Relaxed structures: Im-3m Na(100) on Im-3m Ta(100)

5 cells of Na(100) on 8 of Ta(100), with [012] along [01-1]; the film is strained by −0.4% and −0.4% in the plane and +1.1% along its normal. The learned potential PET-MAD placed the film on the substrate, for up to three pairs of terminations. DFT then relaxed up to 6 Å on each side of the interface, with the rest of the substrate held and the rest of the film rigid, and the same atoms of each slab alone.

The interface (Na30Ta56), relaxed in r2SCAN+rVV10:
86
Lattice="6.588 6.588 0 -6.588 6.588 0 0 0 35.84" pbc="T T F"
Ta -0.006 3.293 6.911
Ta 3.288 3.293 6.911
Ta -3.3 6.587 6.911
Ta -0.006 6.587 6.911
Ta 3.288 6.587 6.911
Ta 6.582 6.587 6.911
Ta -0.006 9.881 6.911
Ta 3.288 9.881 6.911
Ta 1.643 1.644 8.351
Ta -1.651 4.938 8.351
Ta 1.643 4.938 8.351
Ta 4.937 4.938 8.351
Ta -1.651 8.232 8.351
Ta 1.643 8.232 8.351
Ta 4.937 8.232 8.351
Ta 1.643 11.526 8.351
Ta -0.002 3.292 10.018
Ta 3.292 3.292 10.018
Ta -3.296 6.586 10.018
Ta -0.002 6.586 10.018
Ta 3.292 6.586 10.018
Ta 6.586 6.586 10.018
Ta -0.002 9.88 10.018
Ta 3.292 9.88 10.018
Ta -1.647 1.647 11.695
Ta 1.647 1.647 11.695
Ta -4.941 4.941 11.695
Ta -1.647 4.941 11.695
Ta 1.647 4.941 11.695
Ta 4.941 4.941 11.695
Ta -1.647 8.235 11.695
Ta 1.647 8.235 11.695
Ta 3.319 6.602 13.336
Ta 6.564 6.604 13.34
Ta -3.261 3.287 13.352
Ta -0.029 3.286 13.369
Ta -3.259 6.603 13.387
Ta -0.033 6.604 13.384
Ta -3.261 9.863 13.372
Ta -0.033 9.863 13.357
Ta 1.656 4.95 14.926
Ta 1.643 11.525 14.91
Ta 1.642 1.645 14.993
Ta -1.646 1.65 15.049
Ta 1.653 8.24 14.963
Ta -1.644 11.53 15.004
Ta -1.65 4.949 15.086
Ta -1.643 8.232 15.147
Ta 0.082 3.322 16.461
Ta 3.215 3.38 16.464
Ta -3.457 6.519 16.485
Ta 0.168 6.558 16.486
Ta 3.261 6.577 16.497
Ta 3.19 9.883 16.49
Ta 0.107 9.959 16.489
Ta 0.034 13.112 16.492
Na -1.636 8.255 18.767
Na -1.653 4.926 18.851
Na 1.581 1.668 18.984
Na 1.726 4.906 19.115
Na 4.924 4.944 19.141
Na -1.624 1.657 19.158
Na 1.665 8.272 19.162
Na 1.633 11.501 19.236
Na -0.1 6.27 21.532
Na -3.232 7.125 21.517
Na -0.729 9.546 22.076
Na -2.694 3.764 22.209
Na 3.15 6.827 22.334
Na 0.104 12.876 22.329
Na 1.418 3.241 22.462
Na -1.13 1.843 24.728
Na 4.141 4.478 24.728
Na 0.188 5.796 24.728
Na -3.765 7.114 24.728
Na 1.505 9.749 24.728
Na 1.497 3.15 26.828
Na -2.456 4.468 26.828
Na 2.815 7.103 26.828
Na -1.138 8.421 26.828
Na 0.179 12.373 26.828
Na -1.136 1.836 28.957
Na 4.134 4.471 28.957
Na 0.182 5.789 28.957
Na -3.771 7.106 28.957
Na 1.499 9.742 28.957

The strained slab of Im-3m Na(100) alone (Na30), relaxed in r2SCAN+rVV10:
30
Lattice="6.588 6.588 0 -6.588 6.588 0 0 0 24" pbc="T T F"
Na 1.537 3.174 6.702
Na -2.415 4.504 6.717
Na 2.859 7.133 6.704
Na -1.102 8.444 6.719
Na 0.225 12.388 6.714
Na -1.104 1.856 8.878
Na 4.164 4.499 8.885
Na 0.219 5.803 8.883
Na -3.744 7.136 8.886
Na 1.524 9.758 8.885
Na 1.531 3.17 10.971
Na -2.427 4.489 10.962
Na 2.846 7.13 10.971
Na -1.111 8.441 10.966
Na 0.214 12.395 10.967
Na -1.106 1.854 13.069
Na 4.164 4.49 13.069
Na 0.211 5.807 13.069
Na -3.741 7.125 13.069
Na 1.529 9.76 13.069
Na 1.521 3.161 15.169
Na -2.432 4.479 15.169
Na 2.838 7.114 15.169
Na -1.115 8.432 15.169
Na 0.203 12.385 15.169
Na -1.113 1.847 17.298
Na 4.158 4.482 17.298
Na 0.205 5.8 17.298
Na -3.748 7.117 17.298
Na 1.523 9.753 17.298
